Relaxed point defects in Pt2AsP3 (P21)

Each is one defect in a periodic cell, named by the atoms that it adds and removes. Nearby atoms may have rearranged, and its site needn't be the most stable one. Unless it was free, the lattice is the bulk crystal's, which may come from another functional.

One interstitial Pt atom (As8P24Pt17, charge -2), loosely relaxed in r2SCAN:
49
Lattice="-5.7574 5.796 -5.77 -5.7574 -5.796 -5.77 -5.8361 5.796 5.8285" pbc="T T T"
P -9.306 0.64 -7.908
P -10.864 3.408 -7.91
Pt -8.638 2.854 -7.279
Pt -11.496 0.014 -7.221
P -12.178 2.222 -6.591
As -8.005 -0.682 -6.53
P -10.738 4.936 -5.107
As -9.307 2.223 -4.997
P -5.201 5.125 -4.98
P -5.084 -0.687 -4.945
P -10.897 -0.52 -4.936
Pt -5.795 -2.925 -4.339
Pt -8.643 -0.024 -4.25
Pt -11.599 2.863 -4.315
Pt -5.818 2.888 -4.317
Pt -8.642 5.724 -4.288
Pt -14.646 5.677 -4.249
P -7.99 -2.26 -3.66
P -6.38 0.605 -3.689
P -8.01 3.54 -3.674
P -6.424 6.418 -3.691
P -12.205 0.656 -3.645
P -13.802 3.551 -3.622
P -12.688 6.731 -3.038
P -3.521 0.639 -2.147
P -9.324 0.666 -2.091
P -10.986 3.533 -2.078
P -5.126 3.544 -2.096
P -9.396 6.444 -2.148
P -10.923 9.332 -2.028
Pt -5.63 -0.212 -1.649
Pt -2.895 2.843 -1.508
Pt -8.723 2.935 -1.523
Pt -8.676 8.637 -1.495
Pt -11.531 -0.002 -1.415
Pt -11.52 5.734 -1.318
As -7.993 -0.688 -0.803
As -2.205 -0.667 -0.817
P -12.233 2.248 -0.789
P -6.538 2.534 -0.761
As -8.053 5.194 -0.785
P -12.205 8.039 -0.719
Pt -6.471 0.794 0.618
As -9.347 2.237 0.797
As -3.589 2.252 0.803
As -9.358 8.029 0.817
Pt -5.79 3.167 1.494
Pt -8.704 5.763 1.543
P -8.029 3.595 2.162

One interstitial Pt atom (As8P24Pt17, charge -4), loosely relaxed in r2SCAN:
49
Lattice="-5.7574 5.796 -5.77 -5.7574 -5.796 -5.77 -5.8361 5.796 5.8285" pbc="T T T"
P -9.29 0.639 -7.867
P -10.916 3.52 -7.835
Pt -11.494 0.064 -7.267
Pt -8.664 2.836 -7.246
As -7.957 -0.679 -6.518
P -12.183 2.258 -6.543
P -10.517 -0.818 -5.301
As -9.351 2.2 -4.953
P -10.898 5.142 -4.959
P -5.16 -0.648 -4.944
P -5.124 5.144 -4.878
Pt -5.831 -2.901 -4.322
Pt -5.804 2.922 -4.294
Pt -11.594 2.975 -4.31
Pt -8.66 5.76 -4.251
Pt -8.561 -0.005 -4.223
Pt -14.498 5.731 -4.187
P -6.36 0.645 -3.658
P -6.445 6.455 -3.679
P -8.021 -2.26 -3.648
P -8.019 3.539 -3.64
P -13.816 3.573 -3.587
P -12.214 6.244 -3.627
P -12.603 1.21 -3.212
P -9.35 0.662 -2.067
P -3.564 0.653 -2.116
P -5.154 3.534 -2.061
P -9.338 6.427 -2.079
P -10.952 9.279 -2.12
P -10.939 3.534 -2.029
Pt -8.677 2.862 -1.466
Pt -2.907 2.873 -1.479
Pt -8.682 8.65 -1.486
Pt -5.734 0.005 -1.438
Pt -11.531 5.768 -1.388
Pt -11.482 0.01 -1.173
As -2.225 -0.664 -0.753
P -6.444 2.228 -0.801
P -12.247 2.253 -0.762
P -12.226 8.047 -0.769
As -8.026 -0.649 -0.742
As -8.003 5.144 -0.719
As -9.381 2.224 0.837
As -3.605 2.23 0.779
As -9.365 8.065 0.824
Pt -5.934 2.51 1.481
Pt -8.841 5.761 1.516
Pt -6.242 4.977 2.109
P -8.047 3.498 2.212

One interstitial Pt atom (As8P24Pt17, charge +3, atomic moments summing to 0.7 μB), loosely relaxed in r2SCAN:
49
Lattice="-5.7574 5.796 -5.77 -5.7574 -5.796 -5.77 -5.8361 5.796 5.8285" pbc="T T T"
P -9.315 0.654 -7.829
P -10.904 3.46 -7.822
Pt -11.523 0.016 -7.173
Pt -8.655 2.848 -7.238
As -7.999 -0.674 -6.512
P -12.215 2.224 -6.536
As -9.366 2.211 -4.965
P -5.111 -0.655 -4.929
P -10.895 5.118 -4.901
P -5.152 5.181 -4.92
Pt -5.825 2.934 -4.353
Pt -5.843 -2.89 -4.286
Pt -11.632 2.907 -4.265
Pt -8.707 -0.056 -4.229
Pt -8.695 5.781 -4.229
Pt -14.538 5.708 -4.139
P -6.462 0.587 -3.715
P -8.056 3.586 -3.717
P -8.041 -2.268 -3.631
P -12.23 0.665 -3.604
P -13.819 3.531 -3.595
P -12.141 6.404 -3.572
P -6.455 6.446 -3.641
P -5.003 3.702 -2.184
P -9.418 0.629 -2.095
P -3.532 0.629 -2.095
P -9.358 6.433 -2.051
P -11 3.54 -2.014
P -10.921 9.379 -1.925
P -6.432 2.243 -1.737
Pt -8.764 2.87 -1.563
Pt -5.696 -0.129 -1.486
Pt -2.887 2.855 -1.489
Pt -11.562 0.022 -1.35
Pt -8.7 8.618 -1.45
Pt -11.545 5.792 -1.338
As -8.071 -0.721 -0.784
As -2.238 -0.665 -0.744
P -12.268 2.247 -0.728
As -8.047 5.115 -0.739
P -12.249 8.044 -0.738
Pt -7.152 1.459 0.143
As -3.621 2.256 0.816
As -9.383 8.024 0.841
As -9.352 2.323 0.877
P -5.183 5.163 0.91
Pt -8.712 5.767 1.583
Pt -5.803 3.024 1.715
P -8.03 3.617 2.26

One interstitial Pt atom (As8P24Pt17, charge +1, atomic moments summing to 0.7 μB), loosely relaxed in r2SCAN:
49
Lattice="-5.7574 5.796 -5.77 -5.7574 -5.796 -5.77 -5.8361 5.796 5.8285" pbc="T T T"
P -9.319 0.653 -7.834
P -10.912 3.456 -7.83
Pt -11.522 0.016 -7.173
Pt -8.654 2.847 -7.244
As -7.997 -0.671 -6.517
P -12.21 2.225 -6.531
As -9.356 2.222 -4.968
P -5.118 -0.663 -4.938
P -10.902 5.119 -4.9
P -5.158 5.186 -4.927
Pt -5.813 2.936 -4.359
Pt -5.857 -2.893 -4.285
Pt -11.628 2.895 -4.261
Pt -8.696 -0.041 -4.232
Pt -8.691 5.781 -4.23
Pt -14.56 5.702 -4.129
P -6.435 0.604 -3.714
P -8.041 3.585 -3.714
P -8.041 -2.255 -3.624
P -13.805 3.536 -3.593
P -12.129 6.4 -3.573
P -6.447 6.448 -3.645
P -5.017 3.679 -2.184
P -9.41 0.642 -2.099
P -3.535 0.633 -2.104
P -9.354 6.436 -2.052
P -11.005 3.535 -2.021
P -10.917 9.372 -1.928
P -6.435 2.226 -1.649
Pt -8.77 2.888 -1.588
Pt -5.699 -0.127 -1.529
Pt -2.89 2.854 -1.488
Pt -11.56 0.025 -1.355
Pt -8.699 8.63 -1.443
Pt -11.546 5.792 -1.349
As -8.062 -0.705 -0.78
As -2.244 -0.661 -0.751
P -12.269 2.254 -0.727
As -8.047 5.115 -0.744
P -12.238 8.049 -0.741
Pt -7.176 1.47 0.204
As -3.623 2.264 0.827
As -9.367 8.022 0.847
As -9.387 2.294 0.886
P -5.183 5.161 0.898
Pt -8.713 5.759 1.576
Pt -5.798 3.022 1.719
P -8.046 3.595 2.242
P -6.466 6.443 2.157

One interstitial Pt atom (As8P24Pt17, charge +5, atomic moments summing to 0.7 μB), loosely relaxed in r2SCAN:
49
Lattice="-5.7574 5.796 -5.77 -5.7574 -5.796 -5.77 -5.8361 5.796 5.8285" pbc="T T T"
P -9.286 0.655 -7.887
Pt -8.64 -2.901 -7.312
Pt -11.476 -0.001 -7.24
Pt -8.528 2.833 -7.2
P -10.889 3.539 -6.847
As -7.964 -0.641 -6.585
P -12.335 2.079 -6.477
P -10.882 -0.651 -4.98
P -5.254 -0.643 -5.01
P -5.106 5.131 -4.991
As -9.268 2.219 -4.9
P -10.869 5.217 -4.904
Pt -5.928 -2.991 -4.542
Pt -8.662 -0.062 -4.268
Pt -11.596 2.9 -4.272
Pt -5.796 2.908 -4.342
Pt -8.637 5.782 -4.262
Pt -14.46 5.767 -4.239
P -8.019 -2.254 -3.676
P -12.152 0.646 -3.702
P -6.464 0.682 -3.701
P -7.959 3.591 -3.652
P -6.405 6.426 -3.735
P -12.232 6.457 -3.68
P -13.778 3.578 -3.628
Pt -4.379 -1.527 -3.007
P -9.332 0.672 -2.121
P -3.477 0.682 -2.121
P -10.917 3.562 -2.084
P -5.126 3.567 -2.105
P -9.328 6.469 -2.121
P -10.907 9.353 -2.086
Pt -11.509 0.003 -1.465
Pt -8.674 2.885 -1.519
Pt -11.52 5.826 -1.478
Pt -8.674 8.665 -1.508
Pt -5.787 0.138 -1.43
P -12.252 2.219 -0.898
As -8.057 -0.632 -0.769
As -2.16 -0.628 -0.754
P -6.445 2.322 -0.836
As -8.016 5.143 -0.795
P -12.151 8.041 -0.79
As -9.399 2.18 0.73
As -3.556 2.248 0.764
As -9.344 8.078 0.808
Pt -5.842 2.909 1.435
Pt -8.589 5.844 1.487
P -8.068 3.453 2.145

One interstitial Pt atom (As8P24Pt17, charge -1, atomic moments summing to 0.7 μB), loosely relaxed in r2SCAN:
49
Lattice="-5.7574 5.796 -5.77 -5.7574 -5.796 -5.77 -5.8361 5.796 5.8285" pbc="T T T"
P -9.313 0.627 -7.879
P -10.867 3.409 -7.91
Pt -8.632 2.839 -7.291
Pt -11.501 0.018 -7.22
P -12.188 2.224 -6.59
As -8.003 -0.69 -6.518
P -10.736 4.931 -5.121
As -9.309 2.221 -4.994
P -5.187 5.131 -4.981
P -5.094 -0.682 -4.944
P -10.903 -0.531 -4.934
Pt -5.806 -2.925 -4.339
Pt -11.609 2.869 -4.313
Pt -5.819 2.893 -4.323
Pt -8.649 5.732 -4.282
Pt -8.651 -0.025 -4.246
Pt -14.632 5.694 -4.216
P -7.995 -2.258 -3.657
P -6.391 0.614 -3.693
P -8.011 3.543 -3.671
P -6.42 6.418 -3.695
P -12.206 0.652 -3.645
P -13.816 3.541 -3.629
P -12.633 6.707 -3.063
P -3.516 0.638 -2.148
P -9.322 0.67 -2.089
P -10.984 3.532 -2.074
P -5.12 3.55 -2.106
P -9.382 6.439 -2.132
P -10.921 9.347 -2.025
Pt -5.628 -0.212 -1.658
Pt -2.895 2.845 -1.513
Pt -8.72 2.926 -1.519
Pt -8.684 8.639 -1.494
Pt -11.526 0.007 -1.411
Pt -11.523 5.747 -1.316
As -7.995 -0.688 -0.803
As -2.202 -0.668 -0.816
P -12.237 2.25 -0.789
P -6.522 2.527 -0.787
As -8.048 5.183 -0.78
P -12.202 8.054 -0.725
Pt -6.453 0.795 0.607
As -9.367 2.238 0.8
As -3.588 2.257 0.801
As -9.365 8.026 0.812
Pt -5.802 3.158 1.511
Pt -8.706 5.763 1.539
P -8.046 3.595 2.155

One interstitial Pt atom (As8P24Pt17, charge -3, atomic moments summing to 0.7 μB), loosely relaxed in r2SCAN:
49
Lattice="-5.7574 5.796 -5.77 -5.7574 -5.796 -5.77 -5.8361 5.796 5.8285" pbc="T T T"
P -9.296 0.64 -7.873
P -10.916 3.51 -7.829
Pt -11.496 0.029 -7.257
Pt -8.665 2.834 -7.245
As -7.963 -0.674 -6.538
P -12.18 2.245 -6.533
P -10.578 -0.856 -5.264
P -5.176 -0.652 -4.951
P -10.903 5.157 -4.954
As -9.339 2.207 -4.945
P -5.113 5.139 -4.874
Pt -5.823 -2.901 -4.317
Pt -5.805 2.911 -4.302
Pt -11.58 2.977 -4.305
Pt -8.59 -0.041 -4.24
Pt -14.489 5.739 -4.191
Pt -8.659 5.751 -4.249
P -6.384 0.635 -3.665
P -6.435 6.445 -3.666
P -8.003 -2.262 -3.638
P -8.011 3.536 -3.641
P -13.809 3.58 -3.591
P -12.208 6.297 -3.64
P -12.606 1.233 -3.176
P -9.356 0.66 -2.067
P -3.573 0.651 -2.12
P -5.153 3.52 -2.075
P -9.339 6.434 -2.083
P -10.943 9.293 -2.103
P -10.93 3.543 -2.029
Pt -8.667 2.861 -1.47
Pt -2.904 2.875 -1.48
Pt -8.676 8.652 -1.481
Pt -5.742 -0.006 -1.44
Pt -11.533 5.78 -1.397
Pt -11.49 0.023 -1.159
As -2.235 -0.665 -0.756
P -6.437 2.213 -0.826
P -12.237 2.261 -0.756
P -12.226 8.048 -0.775
As -8.031 -0.653 -0.744
As -8.017 5.145 -0.727
As -9.377 2.22 0.829
As -3.554 2.217 0.783
As -9.363 8.058 0.823
Pt -5.866 2.565 1.434
Pt -8.855 5.749 1.514
Pt -6.28 4.998 2.148
P -8.066 3.51 2.205

One interstitial As atom (As9P24Pt16, charge +1), loosely relaxed in r2SCAN:
49
Lattice="-5.7574 5.796 -5.77 -5.7574 -5.796 -5.77 -5.8361 5.796 5.8285" pbc="T T T"
P -9.274 0.624 -7.859
P -10.866 3.398 -7.887
Pt -8.617 2.798 -7.256
Pt -11.476 0.101 -7.216
P -12.191 2.238 -6.563
As -7.975 -0.698 -6.513
As -13.829 4.966 -6.498
As -9.321 2.197 -4.956
P -5.122 -0.692 -4.946
P -10.87 -0.551 -4.859
P -10.896 5.054 -4.913
P -5.142 5.115 -4.944
Pt -5.823 -2.946 -4.32
Pt -11.616 2.864 -4.273
Pt -5.823 2.852 -4.321
Pt -8.639 -0.065 -4.203
Pt -14.507 5.683 -4.168
Pt -8.671 5.725 -4.247
P -6.377 0.577 -3.652
P -6.418 6.416 -3.686
P -8.002 -2.294 -3.635
P -13.803 3.492 -3.604
P -8.024 3.525 -3.643
P -12.22 6.364 -3.618
P -4.958 3.671 -2.262
P -3.546 0.602 -2.102
P -9.405 6.434 -2.137
P -9.324 0.594 -2.042
P -10.99 3.499 -2.043
P -10.94 9.302 -1.978
Pt -5.66 -0.221 -1.49
Pt -2.868 2.819 -1.494
Pt -8.77 2.902 -1.489
Pt -8.707 8.579 -1.48
Pt -11.537 -0.033 -1.376
Pt -11.537 5.766 -1.392
As -2.228 -0.702 -0.768
P -12.234 2.207 -0.746
P -6.406 3.394 -0.742
As -8.088 5.21 -0.743
P -12.23 7.999 -0.737
As -6.82 1.377 -0.27
As -9.389 2.197 0.844
As -3.574 2.216 0.801
As -9.373 7.978 0.832
Pt -5.818 3 1.6
Pt -8.712 5.723 1.58
P -8.06 3.531 2.208
P -6.461 6.42 2.176

One interstitial As atom (As9P24Pt16, charge +3), loosely relaxed in r2SCAN:
49
Lattice="-5.7574 5.796 -5.77 -5.7574 -5.796 -5.77 -5.8361 5.796 5.8285" pbc="T T T"
P -10.863 -0.611 -10.763
P -10.92 2.141 -7.964
P -9.208 0.65 -7.929
Pt -8.622 -2.834 -7.267
Pt -8.531 2.866 -7.252
As -7.961 -0.625 -6.487
P -12.355 2.224 -6.4
P -5.186 -0.559 -5.025
As -9.316 2.28 -4.967
P -10.926 -0.618 -4.898
P -10.947 5.214 -4.944
Pt -5.836 -2.909 -4.416
Pt -11.607 2.955 -4.285
Pt -5.817 2.961 -4.322
Pt -14.46 5.805 -4.255
Pt -8.703 5.799 -4.263
Pt -8.682 0.017 -4.235
P -6.447 0.734 -3.674
P -8.014 3.6 -3.651
P -6.476 6.364 -3.749
P -12.203 6.488 -3.665
P -8.008 -2.199 -3.636
P -12.204 0.673 -3.634
P -13.798 3.614 -3.614
As -4.589 -1.416 -2.63
P -9.344 0.71 -2.089
P -3.507 0.813 -2.059
P -10.934 3.599 -2.081
P -5.145 3.567 -2.07
P -9.37 6.506 -2.107
P -10.926 9.389 -2.058
Pt -8.693 2.934 -1.496
Pt -8.697 8.694 -1.476
Pt -11.532 0.062 -1.413
Pt -5.784 0.193 -1.385
Pt -5.785 5.766 -1.385
Pt -11.552 5.865 -1.428
As -8.019 -0.601 -0.771
As -2.211 -0.585 -0.767
P -12.224 2.31 -0.817
P -6.455 2.376 -0.763
P -12.174 8.11 -0.76
As -8.086 5.184 -0.739
As -9.338 2.276 0.765
As -3.569 2.3 0.799
As -9.374 8.084 0.845
Pt -5.836 2.964 1.482
Pt -8.697 5.809 1.557
P -7.993 3.57 2.143

One interstitial As atom (As9P24Pt16, charge +5), loosely relaxed in r2SCAN:
49
Lattice="-5.7574 5.796 -5.77 -5.7574 -5.796 -5.77 -5.8361 5.796 5.8285" pbc="T T T"
P -10.836 -0.638 -10.784
P -9.208 0.584 -7.963
P -10.878 2.174 -7.947
Pt -8.606 -2.847 -7.275
Pt -8.558 2.857 -7.278
As -7.95 -0.637 -6.5
P -12.334 2.253 -6.418
P -5.201 -0.546 -5.025
As -9.308 2.266 -4.968
P -10.909 -0.63 -4.925
P -10.924 5.192 -4.948
Pt -5.8 -2.95 -4.37
Pt -11.603 2.934 -4.294
Pt -5.806 2.943 -4.336
Pt -14.433 5.778 -4.27
Pt -8.687 5.779 -4.266
Pt -8.662 0 -4.245
P -6.449 6.322 -3.752
P -6.455 0.739 -3.671
P -8.003 3.581 -3.656
P -12.186 6.461 -3.676
P -7.987 -2.226 -3.643
P -12.191 0.65 -3.643
P -13.783 3.592 -3.619
As -4.501 -1.371 -2.7
P -9.342 0.7 -2.106
P -5.131 3.54 -2.091
P -10.917 3.582 -2.085
P -9.35 6.49 -2.111
P -10.923 9.367 -2.075
P -3.46 0.799 -2.046
Pt -8.671 2.907 -1.509
Pt -8.684 8.679 -1.49
Pt -11.513 0.031 -1.426
Pt -5.771 0.196 -1.409
Pt -11.533 5.845 -1.442
Pt -5.764 5.764 -1.422
As -8.018 -0.605 -0.786
As -2.171 -0.619 -0.755
P -12.2 2.294 -0.811
P -6.448 2.363 -0.781
P -12.176 8.09 -0.775
As -8.066 5.168 -0.745
As -9.324 2.236 0.739
As -3.54 2.276 0.793
As -9.362 8.079 0.833
Pt -5.815 2.949 1.461
Pt -8.723 5.777 1.579
P -7.983 3.51 2.107

One interstitial As atom (As9P24Pt16, charge -1), loosely relaxed in r2SCAN:
49
Lattice="-5.7574 5.796 -5.77 -5.7574 -5.796 -5.77 -5.8361 5.796 5.8285" pbc="T T T"
P -9.35 0.684 -7.84
P -10.967 3.423 -7.841
Pt -8.524 -2.841 -7.277
Pt -11.543 0.014 -7.175
Pt -8.684 2.876 -7.232
As -8.004 -0.593 -6.513
P -12.253 2.239 -6.536
P -5.164 -0.617 -4.973
P -10.949 -0.603 -4.868
As -9.358 2.276 -4.944
P -10.967 5.162 -4.933
P -5.171 5.201 -4.937
Pt -5.904 -2.871 -4.291
Pt -11.663 2.932 -4.3
Pt -5.848 2.936 -4.334
Pt -8.694 0.005 -4.214
Pt -14.54 5.785 -4.173
Pt -8.729 5.807 -4.244
P -6.423 0.638 -3.69
P -6.477 6.461 -3.653
P -8.058 -2.184 -3.593
P -12.228 0.683 -3.625
P -13.805 3.605 -3.629
P -8.052 3.6 -3.622
P -12.265 6.479 -3.599
P -4.972 3.721 -2.269
P -3.455 0.638 -2.161
P -9.371 0.694 -2.053
P -11.062 3.606 -2.081
P -9.385 6.497 -2.075
P -10.939 9.415 -1.916
Pt -5.624 -0.133 -1.57
Pt -8.895 2.99 -1.522
Pt -8.733 8.701 -1.453
Pt -11.557 0.057 -1.353
Pt -11.579 5.845 -1.396
P -5.235 2.034 -1.018
As -8.069 5.153 -0.754
As -7.994 -0.619 -0.718
As -2.24 -0.644 -0.743
P -12.239 2.316 -0.745
P -12.265 8.093 -0.723
As -7.158 2.175 -0.125
As -3.685 2.3 0.794
As -9.38 8.074 0.83
As -9.517 2.264 0.87
Pt -8.732 5.79 1.533
Pt -5.933 3.091 1.751
P -8.167 3.607 2.229

One interstitial As atom (As9P24Pt16, charge -3), loosely relaxed in r2SCAN:
49
Lattice="-5.7574 5.796 -5.77 -5.7574 -5.796 -5.77 -5.8361 5.796 5.8285" pbc="T T T"
P -9.317 0.65 -7.94
P -10.898 3.555 -7.897
Pt -11.513 0.041 -7.273
Pt -8.657 2.881 -7.349
As -7.998 -0.654 -6.575
P -12.094 2.264 -6.609
P -6.573 2.072 -6.423
P -10.882 -0.571 -5.065
As -9.371 2.271 -5.051
P -5.182 5.119 -5.143
P -5.13 -0.642 -4.987
P -10.952 5.191 -4.979
Pt -5.875 -2.863 -4.336
Pt -8.642 0.036 -4.311
Pt -11.627 2.961 -4.341
Pt -14.518 5.752 -4.277
Pt -8.709 5.8 -4.253
Pt -5.902 2.904 -4.187
P -12.241 0.72 -3.753
P -6.415 0.607 -3.7
P -8.082 3.577 -3.657
P -12.261 6.446 -3.691
P -6.45 6.461 -3.724
P -8.067 -2.226 -3.592
P -13.811 3.597 -3.597
P -3.549 0.635 -2.093
P -9.366 0.692 -2.139
P -10.998 3.576 -2.087
P -5.201 3.565 -2.082
P -9.357 6.444 -2.082
Pt -5.763 0.02 -1.497
Pt -11.689 0.318 -1.501
Pt -8.729 2.874 -1.525
Pt -2.96 2.905 -1.52
Pt -11.553 5.798 -1.457
Pt -8.563 8.526 -1.349
P -6.509 2.229 -0.91
As -8.029 -0.66 -0.781
P -12.318 2.416 -0.754
As -8.039 5.126 -0.771
P -10.719 9.153 -0.836
As -2.194 -0.656 -0.747
As -9.441 2.245 0.775
As -3.629 2.257 0.779
As -9.347 7.983 0.961
Pt -6.014 2.821 1.266
Pt -8.707 5.738 1.547
P -8.075 3.535 2.107
As -5.144 4.211 2.979

One interstitial As atom (As9P24Pt16, charge +2, atomic moments summing to 0.7 μB), loosely relaxed in r2SCAN:
49
Lattice="-5.7574 5.796 -5.77 -5.7574 -5.796 -5.77 -5.8361 5.796 5.8285" pbc="T T T"
P -9.266 0.616 -7.864
P -10.874 3.416 -7.875
Pt -8.625 2.796 -7.254
Pt -11.473 0.075 -7.223
P -12.194 2.236 -6.562
As -7.968 -0.705 -6.511
As -13.821 4.973 -6.509
As -9.318 2.195 -4.958
P -5.134 5.12 -4.951
P -5.127 -0.691 -4.94
P -10.898 5.069 -4.918
P -10.86 -0.561 -4.848
Pt -5.826 -2.94 -4.314
Pt -11.607 2.861 -4.275
Pt -5.818 2.854 -4.319
Pt -8.635 -0.069 -4.207
Pt -14.492 5.693 -4.177
Pt -8.668 5.717 -4.246
P -6.38 0.582 -3.652
P -6.416 6.414 -3.691
P -8.004 -2.298 -3.638
P -13.793 3.497 -3.612
P -8.019 3.518 -3.642
P -12.199 6.362 -3.603
P -4.938 3.632 -2.275
P -9.343 0.579 -2.055
P -3.546 0.598 -2.089
P -9.397 6.431 -2.146
P -10.983 3.492 -2.045
P -10.942 9.29 -1.985
Pt -5.677 -0.184 -1.479
Pt -2.857 2.819 -1.497
Pt -8.775 2.866 -1.49
Pt -8.706 8.569 -1.485
Pt -11.542 -0.038 -1.383
Pt -11.531 5.758 -1.39
As -2.228 -0.709 -0.763
P -12.229 2.206 -0.746
P -6.361 3.553 -0.712
As -8.116 5.188 -0.716
P -12.233 7.993 -0.734
As -6.903 1.445 -0.311
As -3.572 2.204 0.798
As -9.369 7.978 0.833
As -9.401 2.2 0.854
Pt -5.826 2.952 1.593
Pt -8.714 5.721 1.594
P -8.065 3.522 2.215
P -6.465 6.413 2.173

One interstitial As atom (As9P24Pt16, charge +4, atomic moments summing to 0.7 μB), loosely relaxed in r2SCAN:
49
Lattice="-5.7574 5.796 -5.77 -5.7574 -5.796 -5.77 -5.8361 5.796 5.8285" pbc="T T T"
P -10.843 -0.634 -10.781
P -10.887 2.167 -7.954
P -9.203 0.604 -7.95
Pt -8.605 -2.847 -7.277
Pt -8.541 2.848 -7.27
As -7.947 -0.64 -6.497
P -12.337 2.23 -6.414
P -5.189 -0.563 -5.033
As -9.304 2.263 -4.971
P -10.928 5.195 -4.952
P -10.91 -0.631 -4.92
Pt -5.814 -2.946 -4.397
Pt -11.597 2.936 -4.294
Pt -5.804 2.944 -4.335
Pt -14.439 5.782 -4.268
Pt -8.688 5.78 -4.268
Pt -8.665 -0.001 -4.242
P -6.455 6.333 -3.757
P -6.443 0.728 -3.68
P -8 3.582 -3.659
P -12.187 6.466 -3.678
P -7.989 -2.223 -3.643
P -12.189 0.653 -3.646
P -13.782 3.594 -3.622
As -4.528 -1.39 -2.68
P -9.336 0.694 -2.1
P -3.474 0.799 -2.054
P -5.13 3.545 -2.087
P -10.917 3.581 -2.088
P -9.352 6.49 -2.113
P -10.916 9.369 -2.071
Pt -8.672 2.91 -1.507
Pt -8.682 8.679 -1.487
Pt -11.518 0.036 -1.426
Pt -5.767 0.187 -1.402
Pt -11.536 5.847 -1.443
Pt -5.765 5.761 -1.416
As -8.008 -0.612 -0.783
As -2.186 -0.613 -0.765
P -12.204 2.293 -0.82
P -6.443 2.363 -0.776
P -12.169 8.091 -0.774
As -8.066 5.168 -0.749
As -9.324 2.246 0.748
As -3.546 2.279 0.792
As -9.361 8.072 0.834
Pt -5.817 2.948 1.466
Pt -8.701 5.785 1.562
P -7.98 3.529 2.121

One interstitial P atom (As8P25Pt16, charge +1), loosely relaxed in r2SCAN:
49
Lattice="-5.7574 5.796 -5.77 -5.7574 -5.796 -5.77 -5.8361 5.796 5.8285" pbc="T T T"
P -9.29 0.623 -7.861
P -10.864 3.39 -7.893
Pt -8.621 2.803 -7.265
Pt -11.487 0.059 -7.218
P -12.19 2.229 -6.567
As -7.982 -0.691 -6.522
As -9.324 2.203 -4.963
P -5.124 -0.68 -4.938
P -10.879 -0.562 -4.885
P -10.884 5.032 -4.886
P -5.146 5.124 -4.946
Pt -5.82 -2.941 -4.322
Pt -11.621 2.862 -4.269
Pt -5.825 2.873 -4.32
Pt -8.639 -0.053 -4.211
Pt -14.514 5.693 -4.171
Pt -8.675 5.739 -4.246
P -8.029 3.542 -3.654
P -6.419 6.418 -3.685
P -8 -2.276 -3.636
P -6.375 0.592 -3.638
P -13.816 3.498 -3.602
P -12.237 6.381 -3.64
P -5.033 3.631 -2.196
P -9.316 0.647 -2.053
P -3.526 0.6 -2.103
P -9.395 6.453 -2.117
P -11.006 3.517 -2.041
P -10.935 9.322 -1.988
Pt -5.626 -0.223 -1.463
Pt -2.891 2.826 -1.498
Pt -8.776 2.951 -1.5
Pt -8.698 8.612 -1.481
Pt -11.529 -0.015 -1.386
Pt -11.541 5.777 -1.387
As -2.215 -0.698 -0.77
P -12.247 2.221 -0.753
P -6.518 3.119 -0.761
As -8.07 -0.763 -0.731
As -8.081 5.217 -0.746
P -12.224 8.015 -0.745
P -6.621 1.224 -0.12
As -9.382 2.204 0.822
As -3.571 2.232 0.799
As -9.375 7.993 0.826
Pt -5.823 3.017 1.569
Pt -8.714 5.732 1.575
P -8.066 3.534 2.192
P -6.456 6.419 2.163

One interstitial P atom (As8P25Pt16, charge +3), loosely relaxed in r2SCAN:
49
Lattice="-5.7574 5.796 -5.77 -5.7574 -5.796 -5.77 -5.8361 5.796 5.8285" pbc="T T T"
P -10.868 -0.624 -10.756
P -10.739 2.688 -7.966
P -9.276 0.612 -7.899
Pt -8.631 -2.855 -7.276
Pt -11.52 0.018 -7.19
Pt -8.517 2.774 -7.237
Pt -14.425 2.887 -7.239
As -7.971 -0.638 -6.515
P -12.255 2.256 -6.495
P -5.258 -0.588 -5.014
As -9.311 2.252 -4.951
P -10.927 -0.624 -4.921
P -10.941 5.186 -4.947
Pt -5.858 -2.982 -4.398
Pt -11.613 2.934 -4.302
Pt -5.803 2.953 -4.314
Pt -8.688 5.779 -4.254
Pt -8.684 -0.012 -4.227
Pt -14.459 5.786 -4.238
P -6.489 0.766 -3.686
P -6.453 6.37 -3.716
P -12.203 6.467 -3.678
P -8.015 -2.237 -3.629
P -12.203 0.656 -3.641
P -13.795 3.592 -3.611
P -8.01 3.585 -3.636
P -4.747 -1.065 -2.86
P -9.361 0.694 -2.078
P -10.94 3.564 -2.088
P -5.158 3.581 -2.062
P -9.346 6.49 -2.097
P -3.479 0.764 -2.007
P -10.907 9.374 -2.049
Pt -8.699 2.92 -1.48
Pt -11.55 0.037 -1.411
Pt -5.816 0.224 -1.39
Pt -11.534 5.839 -1.449
As -8.032 -0.612 -0.759
P -12.231 2.285 -0.822
P -12.147 8.086 -0.764
As -2.217 -0.671 -0.746
P -6.471 2.4 -0.743
As -8.057 5.174 -0.734
As -9.349 2.251 0.785
As -3.572 2.274 0.802
As -9.355 8.06 0.846
Pt -5.833 2.961 1.49
Pt -8.71 5.758 1.597
P -7.996 3.517 2.178
